Relaxed structures: amorphous Co51Fe29B20

A learned potential made each cell by melting and quenching, and DFT then relaxed it at 0 K.

A cell of the glass, with its volume free (B20Co50Fe29), relaxed in r2SCAN:
99
Lattice="9.9943 0 0 0 9.9943 0 0 0 9.9943" pbc="T T T"
Co 0.598 7.014 0.035
Fe 5.738 2.641 0.149
Co 9.268 4.573 0.085
B 6.611 0.826 0.543
Co 5.493 6.423 0.501
Co 4.448 0.698 0.595
Co 3.078 7.033 0.94
Co 0.268 2.505 1.048
B 3.817 5.144 1.094
Fe 1.563 4.785 1.325
B 7.334 5.549 1.316
Co 2.021 9.134 1.254
Co 9.323 8.531 1.627
Fe 8.446 1.083 1.744
Co 5.695 4.367 1.675
Fe 4.655 8.533 1.739
Co 3.681 3.125 1.751
Fe 7.924 3.515 1.838
B 0.37 0.231 2.005
Co 9.202 5.964 2.004
Co 7.144 7.502 2.025
Fe 2.171 1.284 2.125
Co 6.609 9.7 2.122
B 9.878 4.039 2.299
Fe 1.246 7.132 2.408
Co 5.985 2.048 2.493
Fe 4.884 6.412 2.698
Co 4.268 0.487 3.112
Co 2.883 5.423 3.144
Fe 1.493 3.342 3.423
B 0.687 5.293 3.439
Co 0.047 1.565 3.463
Fe 7.079 5.721 3.545
B 6.813 3.524 3.664
Fe 3.109 8.341 3.746
Co 0.685 9.072 3.687
Co 4.926 4.167 3.864
Fe 8.249 9.255 3.85
B 6.241 0.358 3.974
Co 8.883 4.078 4.041
Co 3.489 2.489 4.15
Fe 9.336 6.991 4.143
Co 5.666 8.316 4.053
Fe 7.922 1.843 4.328
Co 2.06 0.6 4.718
Co 1.638 6.84 4.808
Co 5.701 2.047 5.023
Fe 4.711 6.177 5.035
Fe 2.723 4.568 5.39
Fe 4.577 9.878 5.434
Co 6.75 4.436 5.545
B 8.466 5.456 5.512
Co 7.307 7.177 5.518
Co 9.596 0.546 5.574
Co 0.471 4.868 5.592
Fe 0.972 2.539 5.777
Co 6.959 9.792 5.895
B 8.774 8.701 6.035
B 5.615 8.051 6.183
Co 1.062 8.727 6.191
Co 3.346 1.768 6.323
Fe 3.542 7.807 6.334
Co 8.689 3.141 6.433
B 2.78 9.694 6.432
B 7.247 1.676 6.505
Co 4.605 3.792 6.507
Co 9.534 6.912 6.586
B 5.385 1.433 6.852
Co 5.619 6.069 7.122
Co 1.816 6.423 7.175
B 3.648 5.482 7.301
Co 7.866 5.576 7.517
Co 8.744 0.581 7.699
Fe 1.623 0.828 7.692
Fe 6.53 3.188 7.7
Co 2.359 3.707 7.663
Fe 7.367 8.231 7.74
Fe 4.294 9.732 7.936
Co 0.166 4.94 7.951
B 8.425 3.798 8.346
Co 9.765 8.49 8.292
Co 4.19 2.113 8.445
Fe 0.126 2.534 8.382
Fe 6.477 0.765 8.454
Co 4.162 7.157 8.618
Co 2.102 8.464 8.648
B 6.358 6.744 8.78
Co 4.535 4.464 9.082
Fe 2.438 5.547 9.252
B 1.181 3.909 9.474
Fe 6.914 4.7 9.5
B 2.684 0.313 9.555
Co 8.092 2.199 9.646
Co 5.898 8.664 9.733
Fe 8.169 6.966 9.848
Fe 0.422 0.342 9.851
Co 2.41 2.348 9.87
B 3.72 8.83 9.861
Co 8.088 9.524 9.856

A cell of the glass, with its volume free (B20Co52Fe29), relaxed in r2SCAN:
101
Lattice="10.0571 0 0 0 10.0571 0 0 0 10.0571" pbc="T T T"
B 9.026 9.738 0.012
Co 6.862 0.364 0.153
Co 3.586 4.321 0.298
Co 4.802 2.066 0.414
B 0.658 2.608 0.501
Co 9.275 4.259 0.73
Fe 6.303 4.548 0.753
Co 0.137 8.23 0.784
Co 2.387 9.181 0.813
Fe 8.761 1.587 0.906
Co 2.117 6.488 0.97
Fe 6.072 7.341 1.006
B 6.706 2.35 1.123
Co 2.3 1.711 1.276
Fe 8.371 6.472 1.38
Co 4.546 9.91 1.628
Fe 1.576 4.351 1.843
Fe 8.065 9.192 1.782
B 3.546 3.09 1.937
B 0.373 6.292 1.905
Co 4.512 5.633 2.036
Fe 0.365 0.178 2.132
B 1.463 7.971 2.356
Co 0.169 2.579 2.504
Co 5.462 3.324 2.549
Fe 3.685 7.838 2.527
B 6.036 8.875 2.532
Co 6.476 0.986 2.608
Fe 7.936 3.292 2.569
B 7.311 7.545 2.842
Fe 6.852 5.485 2.932
B 2.174 2.602 3.067
Fe 2.459 9.836 3.226
Co 9.373 5.197 3.323
Fe 9.488 7.896 3.269
Co 3.874 1.658 3.487
Co 3.409 4.173 3.639
Co 1.774 6.282 3.618
Co 8.711 0.92 3.683
B 3.873 6.132 3.935
Fe 5.587 7.324 3.939
Co 7.377 9.103 4.081
B 1.587 8.181 4.179
Fe 1.159 3.965 4.315
Fe 4.968 9.67 4.259
Co 6.739 2.615 4.535
B 4.776 3.065 4.55
Co 1.152 1.629 4.553
Co 9.111 3.026 4.689
B 7.638 4.517 4.698
Co 5.483 4.976 4.822
Co 0.387 9.597 4.882
Fe 7.677 6.703 5.003
Co 3.423 7.841 4.993
B 4.744 1.399 5.416
B 1.055 5.541 5.468
Fe 0.034 7.25 5.508
Fe 2.873 0.278 5.612
Co 2.989 2.73 5.707
Fe 3.069 5.392 5.74
B 6.424 8.609 5.707
Co 6.736 0.678 5.893
Co 9.245 4.988 5.906
Co 9.213 1.234 6.103
Co 8.55 9.035 6.108
Fe 5.364 3.104 6.48
Co 5.648 7.014 6.602
Co 1.758 8.47 6.573
Fe 0.99 3.551 6.773
Fe 4.689 9.32 6.826
Co 6.948 5.026 6.88
B 4.888 5.138 6.934
Co 7.755 2.847 6.956
Co 1.17 1.019 7.12
Co 1.128 6.044 7.433
Co 8.525 6.904 7.361
Co 3.464 7.078 7.49
Co 3.879 1.568 7.632
Co 6.816 8.937 7.729
Co 3.243 4.297 7.823
Fe 6.166 1.285 8.103
Co 9.931 8.74 8.149
Co 9.098 4.581 8.152
Co 8.492 0.602 8.269
Fe 2.642 9.683 8.33
Fe 9.834 2.472 8.67
Fe 5.427 3.622 8.704
B 5.687 7.723 8.73
Co 5.011 5.864 8.886
Co 2.214 2.32 8.979
Co 1.737 7.707 9.026
B 2.865 5.917 9.125
Fe 7.353 5.822 9.158
Co 4.825 9.632 9.271
Co 7.553 2.976 9.409
Fe 1.271 4.456 9.394
Fe 9.822 6.388 9.488
Co 7.933 8.118 9.573
Co 0.74 0.494 9.704
B 3.307 0.771 9.934
Co 3.974 7.593 10.021

A cell of the glass, with its volume free (B20Co50Fe29), relaxed in r2SCAN:
99
Lattice="10.0052 0 0 0 10.0052 0 0 0 10.0052" pbc="T T T"
Co 2.496 6.128 0.049
Co 5.919 9.098 0.083
Fe 8.021 1.288 0.178
B 0.403 6.545 0.16
Co 3.573 2.601 0.303
Co 8.379 6.044 0.293
Fe 8.232 8.607 0.3
Co 3.902 0.321 0.638
Fe 0.686 2.796 0.561
Fe 4.53 5.045 0.558
B 5.844 0.948 1.023
Fe 8.348 3.633 1.046
B 2.419 4.226 1.115
B 6.685 5.075 1.073
B 2.174 9.361 1.061
Fe 5.913 3.017 1.172
Fe 4.213 7.632 1.196
Co 0.573 5.022 1.427
Co 0.184 9.698 1.82
Co 1.789 7.474 1.865
Fe 2.207 1.413 1.993
Fe 9.522 7.206 1.955
Co 7.402 0.232 2.137
Co 6.859 7.472 2.064
Co 9.439 1.82 2.235
B 4.755 1.617 2.253
Co 3.702 3.358 2.418
Co 5.139 9.562 2.552
Fe 8.038 5.4 2.69
Co 2.959 5.536 2.733
B 8.483 8.728 2.774
B 9.437 3.836 2.889
Fe 5.523 5.143 2.883
Co 2.785 9.356 3.039
Co 1.39 3.401 3.121
Co 7.466 2.891 3.203
B 5.397 2.955 3.387
Co 4.783 7.425 3.535
Co 0.563 5.764 3.7
Co 0.513 8.489 3.791
Fe 0.971 1.071 4.011
Fe 3.638 1.64 4.118
B 9.255 2.406 4.139
Co 8.641 0.289 4.161
Co 6.108 1.132 4.19
B 4.199 4.031 4.25
Co 6.726 8.768 4.163
Fe 8.7 7.202 4.279
Fe 2.57 7.251 4.338
Co 6.663 6.233 4.709
Co 8.736 4.521 4.801
Co 6.124 3.849 5.14
Co 2.307 4.575 5.052
Fe 4.443 9.48 5.083
Fe 4.38 5.844 5.323
Fe 1.854 9.396 5.422
Co 0.514 3.077 5.463
Co 7.753 2.197 5.568
B 7.514 7.979 5.845
Co 0.855 6.794 5.895
Co 2.365 1.712 6.022
Co 9.69 0.978 6.143
Co 5.542 7.732 6.209
Co 9.421 8.643 6.191
Co 5.252 1.498 6.427
Fe 4.109 3.534 6.385
Co 8.324 6.253 6.448
Co 7.178 9.896 6.407
Fe 3.114 7.96 6.754
B 3.403 0.089 6.861
B 2.043 3.491 6.908
Co 8.132 4.016 7.047
Co 0.445 4.821 6.954
Co 5.975 5.392 7.234
B 6.219 3.172 7.266
Fe 2.875 5.452 7.378
B 0.941 8.252 7.468
Co 1.461 0.094 7.594
Co 5.108 9.491 7.794
Fe 7.87 1.831 7.862
Fe 0.466 2.335 7.938
Fe 7.213 7.874 8.011
Co 3.377 1.621 8.202
B 7.832 5.73 8.336
Co 9.66 6.895 8.283
B 1.909 7.106 8.299
Fe 9.225 9.779 8.349
Fe 4.469 6.935 8.453
Co 4.632 3.829 8.601
B 7.094 9.945 8.59
B 1.097 5.565 8.761
Fe 5.684 1.627 8.987
Co 2.108 3.837 8.962
Co 9.473 4.314 9.048
Fe 3.064 8.881 9.053
Co 6.912 4.105 9.216
Co 1.548 0.844 9.75
Co 6.212 6.617 9.81
Fe 0.783 8.522 9.769

A cell of the glass, with its volume free (B20Co52Fe29), relaxed in r2SCAN:
101
Lattice="10.071 0 0 0 10.071 0 0 0 10.071" pbc="T T T"
Co 1.931 8.135 0.018
Co 9.627 7.414 0.083
Co 2.259 0.496 0.159
Fe 8.266 5.459 0.184
Co 0.776 2.285 0.306
Fe 2.897 5.611 0.336
Fe 5.568 6.05 0.384
Co 6.73 3.648 0.481
Co 5.569 8.466 0.505
Fe 8.099 9.443 0.455
Co 0.798 4.756 0.961
B 5.132 2.619 1.224
Co 3.02 2.761 1.438
Co 4.67 0.669 1.606
Co 9.582 1.056 1.64
Fe 8.955 3.439 1.566
Co 7.301 7.427 1.727
Co 0.556 9.179 1.73
B 6.494 9.724 1.779
Co 7.126 1.669 1.9
B 1.618 1.18 1.972
Fe 1.216 6.947 2.037
Co 3.711 7.047 1.955
B 9.145 7.94 1.991
Co 4.744 4.567 2.166
Fe 2.929 9.287 2.16
Fe 7.115 5.033 2.333
Co 9.223 5.918 2.468
B 5.587 6.485 2.574
Fe 2.444 4.774 2.828
Co 0.799 2.844 2.94
Fe 5.306 8.622 3.147
Fe 8.285 9.746 3.093
B 8.881 1.906 3.214
B 6.132 0.484 3.29
Co 5.11 2.375 3.297
Co 2.959 1.385 3.495
B 1.478 8.567 3.553
Fe 0.78 0.411 3.826
Fe 8.616 3.781 4
Co 0.505 5.088 4.136
Fe 6.943 7.146 4.132
Fe 9.562 7.791 4.07
Co 4.362 6.34 4.221
Co 6.235 4.48 4.335
Co 2.079 6.84 4.259
Co 7.142 1.906 4.377
Co 3.815 3.955 4.497
Co 3.373 8.831 4.537
Fe 5.106 0.336 5.091
B 9.395 9.649 5.13
B 3.808 2.082 5.175
Fe 1.605 2.757 5.216
Co 7.318 9.399 5.177
Fe 9.266 1.792 5.334
Fe 8.359 5.757 5.303
Co 1.131 8.753 5.62
Co 2.741 0.634 5.917
Fe 5.517 2.799 5.895
Fe 2.396 5.146 5.918
Co 5.461 7.919 5.859
B 0.789 0.642 5.994
Co 0.419 6.523 6.053
Fe 5.219 5.476 6.22
Co 10.018 4.121 6.358
Fe 7.574 3.741 6.453
Co 7.081 1.104 6.649
Co 2.998 7.38 6.578
Co 8.275 7.806 6.606
B 4.027 9.195 6.651
Co 3.347 2.938 7.019
Co 9.323 10.003 7.055
B 6.708 6.728 7.202
Co 4.671 0.912 7.402
B 1.597 3.879 7.406
B 5.027 3.851 7.64
Co 1.155 1.829 7.732
Co 8.887 2.232 7.666
Fe 6.385 9.212 7.831
Fe 2.1 9.567 7.845
Fe 8.793 5.782 7.85
Fe 0.433 7.908 7.941
Co 3.62 5.284 8
Co 4.959 7.226 8.255
Fe 6.383 2.498 8.371
Co 6.414 5.099 8.403
Co 1.258 5.787 8.43
B 8.628 8.798 8.544
B 7.992 0.477 8.567
B 2.854 7.265 8.575
B 7.957 3.821 8.79
Co 9.959 3.884 8.941
Co 7.331 7.36 9.13
Co 4.057 9.416 9.108
Fe 2.315 3.524 9.268
Co 0.106 10.055 9.387
Co 4.044 1.727 9.453
Co 4.592 3.911 9.73
Co 6.19 0.688 9.837
Co 8.37 1.957 9.879
B 3.894 7.511 10.015
